Relaxed point defects in Sn2NaK3O6 (C2/m)

Each is one defect in a periodic cell, named by the atoms that it adds and removes. Nearby atoms may have rearranged, and its site needn't be the most stable one. Unless it was free, the lattice is the bulk crystal's, which may come from another functional.

One K vacancy (K29Na10O60Sn20, charge -1), relaxed in r2SCAN:
119
Lattice="-3.7638 9.7989 -6.1243 -3.7638 -9.7989 -6.1243 -10.3744 4.8995 6.1176" pbc="T T T"
K -5.656 -4.868 -9.195
K -11.096 1.461 -9.228
K -8.474 3.252 -9.185
K -5.655 4.868 -9.19
K -5.849 -1.463 -9.145
K -5.849 1.463 -9.144
O -4.802 -6.698 -7.3
O -4.823 -3.072 -7.262
O -13.286 1.811 -7.264
O -10.466 3.085 -7.251
O -4.821 3.073 -7.264
O -4.8 6.698 -7.301
O -7.346 -4.894 -7.236
O -7.626 -1.839 -7.193
O -10.141 0 -7.211
O -4.526 0.001 -7.225
O -7.629 1.838 -7.192
O -12.997 4.898 -7.233
O -7.347 4.892 -7.234
Sn -6.587 -6.531 -6.153
Sn -6.588 6.531 -6.152
Sn -3.778 -8.175 -6.127
Na -3.767 -4.9 -6.129
Sn -6.595 -3.269 -6.096
Sn -9.404 -1.625 -6.123
Sn -3.771 -1.637 -6.126
Na -12.232 0.003 -6.135
Na -6.611 0.002 -6.137
Sn -9.407 1.625 -6.12
Sn -3.767 1.64 -6.129
Sn -12.245 3.254 -6.125
Sn -6.594 3.267 -6.097
Na -15.09 4.899 -6.124
Na -9.423 4.892 -6.118
Sn -12.253 6.536 -6.123
Sn -3.775 8.173 -6.128
O -5.555 -7.96 -5.056
O -5.553 7.959 -5.056
O -5.835 -4.906 -5.012
O -11.195 -1.816 -4.979
O -5.53 -1.821 -4.961
O -8.656 0 -4.977
O -11.2 1.816 -4.975
O -5.528 1.823 -4.963
O -14.034 3.09 -4.993
O -17.179 4.899 -5.044
O -11.508 4.902 -5.007
O -5.834 4.905 -5.015
O -14.038 6.713 -4.992
O -8.361 6.724 -4.986
O -11.203 7.988 -4.987
O -8.38 -3.102 -4.95
O -8.382 3.101 -4.948
K -7.526 -4.932 -3.055
K -10.361 -3.385 -3.061
K -4.71 -3.424 -3.061
K -13.194 -1.515 -3.072
K -7.531 -1.525 -3.052
K -1.887 -1.524 -3.07
K -10.373 0.005 -3.065
K -4.708 0 -3.063
K -13.228 1.54 -3.062
K -7.529 1.523 -3.056
K -10.376 3.39 -3.059
K -4.706 3.424 -3.065
K -13.257 4.903 -3.087
K -7.527 4.929 -3.059
K -10.342 6.435 -3.07
K -4.707 6.545 -3.063
K -13.212 8.263 -3.063
K -7.333 8.335 -3.105
K -10.299 9.794 -3.046
O -12.362 -3.084 -1.153
O -3.889 -1.823 -1.162
O -3.887 1.821 -1.164
O -12.357 12.882 -1.156
O -6.706 -3.092 -1.13
O -9.534 -1.812 -1.138
O -12.063 0.003 -1.117
O -6.406 -0.002 -1.105
O -0.761 -0.001 -1.147
O -9.53 1.815 -1.14
O -12.36 3.087 -1.143
O -6.7 3.087 -1.136
O -9.227 4.899 -1.11
O -12.353 6.711 -1.146
O -6.695 6.712 -1.133
O -9.518 7.985 -1.141
O -12.048 9.797 -1.126
Sn -11.322 -1.645 -0.003
Sn -5.65 -1.64 0.003
Na -8.481 0.002 0.003
Na -2.807 -0.001 0.012
Sn -11.314 1.637 -0.006
Sn -5.646 1.636 0.001
Sn -8.478 3.262 -0.002
Na -11.313 4.898 -0.016
Na -5.654 4.899 0.001
Sn -8.47 6.544 -0.005
Sn -11.303 8.162 -0.01
Na -14.136 9.807 -0.018
Sn -11.311 11.445 -0.007
O -13.096 -1.813 1.125
O -10.564 -0.001 1.102
O -4.891 -0.002 1.099
O -13.092 1.811 1.128
O -7.432 1.812 1.135
O -10.262 3.084 1.132
O -4.595 3.071 1.137
O -13.385 4.901 1.098
O -7.729 4.896 1.109
O -10.258 6.711 1.13
O -13.086 7.99 1.122
O -10.559 9.8 1.1
O -13.09 11.612 1.12
K -12.26 6.424 3.044
K -9.416 1.509 3.051
K -6.564 3.359 3.053
K -9.419 4.894 3.057
